Relaxed crystal structures

Cu3SnS4 (I-42m), relaxed in PBE:
{"group": "I-42m", "cell": {"a": 5.394, "c": 10.859}, "sites": [["Sn", "2a", 0, 0, 0], ["Cu", "2b", 0, 0, 0.5], ["Cu", "4d", 0, 0.5, 0.25], ["S", "8i", 0.2643, 0.2643, 0.1321]]}

SnS2 (P-3m1), relaxed in PBE:
{"group": "P-3m1", "cell": {"a": 3.702, "c": 6.987}, "sites": [["Sn", "1a", 0, 0, 0], ["S", "2d", "1/3", "2/3", 0.2116]]}

CuCrSnS4 (Imma), relaxed in PBE:
{"group": "Imma", "cell": {"a": 7.321, "b": 7.185, "c": 10.221}, "sites": [["Cr", "4a", 0, 0, 0], ["Sn", "4d", 0.25, 0.25, 0.75], ["Cu", "4e", 0, 0.25, 0.3821], ["S", "8h", 0, 0.0033, 0.2363], ["S", "8i", 0.2261, 0.25, 0.0013]]}

SnS8 (I-4), relaxed in PBE:
{"group": "I-4", "cell": {"a": 7.642, "c": 11.073}, "sites": [["Sn", "2a", 0, 0, 0], ["S", "8g", 0.2386, 0.1121, 0.13], ["S", "8g", 0.4367, 0.1188, 0.0013]]}

SnS2 (I-42d), no spin, relaxed in PBE:
{"group": "I-42d", "cell": {"a": 6.138, "c": 9.854}, "sites": [["Sn", "4a", 0, 0, 0], ["S", "8d", 0.2335, 0.25, 0.125]]}

SnTe2S6 (P-31m), relaxed in PBE:
{"group": "P-31m", "cell": {"a": 6.575, "c": 6.898}, "sites": [["Sn", "1a", 0, 0, 0], ["Te", "2c", "1/3", "2/3", 0], ["S", "6k", 0.3217, 0, 0.2201]]}

SnTe2S6 (P-3), no spin, relaxed in PBE:
{"group": "P-3", "cell": {"a": 6.699, "c": 6.978}, "sites": [["Sn", "1a", 0, 0, 0], ["Te", "2d", "2/3", "1/3", 0.0224], ["S", "6g", 0.3379, 0.0511, 0.2182]]}

Sn2TeS6 (P-31m), relaxed in PBE:
{"group": "P-31m", "cell": {"a": 6.495, "c": 6.986}, "sites": [["Sn", "2c", "1/3", "2/3", 0], ["Te", "1a", 0, 0, 0], ["S", "6k", 0.345, 0, 0.2143]]}

Sn2TeS6 (C2/m), no spin, relaxed in PBE:
{"group": "C2/m", "cell": {"a": 19.482, "b": 3.744, "c": 6.957, "beta": 90.35}, "sites": [["Sn", "4i", 0.3321, 0, 0.9996], ["Te", "2a", 0, 0, 0], ["S", "4i", 0.1156, 0, 0.2152], ["S", "4i", 0.222, 0, 0.7886], ["S", "4i", 0.4403, 0, 0.22]]}

SnGe2S6 (Fdd2), relaxed in PBE:
{"group": "Fdd2", "cell": {"a": 11.059, "b": 24.054, "c": 8.427}, "sites": [["Sn", "8a", 0, 0, 0], ["Ge", "16b", 0.1268, 0.1376, 0.0267], ["S", "16b", 0.0397, 0.0755, 0.1882], ["S", "16b", 0.1791, -0.0263, -0.1517], ["S", "16b", 0.0808, 0.1213, -0.2302]]}

SnAs2S5 (C2), relaxed in PBE:
{"group": "C2", "cell": {"a": 8.964, "b": 10.853, "c": 6.43, "beta": 98.16}, "sites": [["Sn", "2a", 0, 0, 0], ["As", "4c", 0.1957, 0.2789, -0.003], ["S", "2a", 0, 0.4144, 0], ["S", "4c", 0.1538, 0.1351, 0.2461], ["S", "4c", 0.3675, 0.3795, 0.2355]]}

Cu2SnS4 (R-3m), relaxed in PBE:
{"group": "R-3m", "cell": {"a": 3.819, "c": 33.133}, "sites": [["Sn", "3a", 0, 0, 0], ["Cu", "6c", 0, 0, 0.2194], ["S", "6c", 0, 0, 0.2879], ["S", "6c", 0, 0, 0.4678]]}

GeS4 (I-4), no spin, relaxed in PBE:
{"group": "I-4", "cell": {"a": 4.876, "c": 13.156}, "sites": [["Ge", "2a", 0, 0, 0], ["S", "8g", 0.3567, 0.1539, 0.0996]]}

Cu2NiSnS4 (I-4), relaxed in PBE:
{"group": "I-4", "cell": {"a": 5.378, "c": 10.747}, "sites": [["Cu", "2a", 0, 0, 0], ["Cu", "2c", 0, 0.5, 0.25], ["Ni", "2b", 0, 0, 0.5], ["Sn", "2d", 0, 0.5, 0.75], ["S", "8g", 0.2287, 0.2602, 0.3853]]}
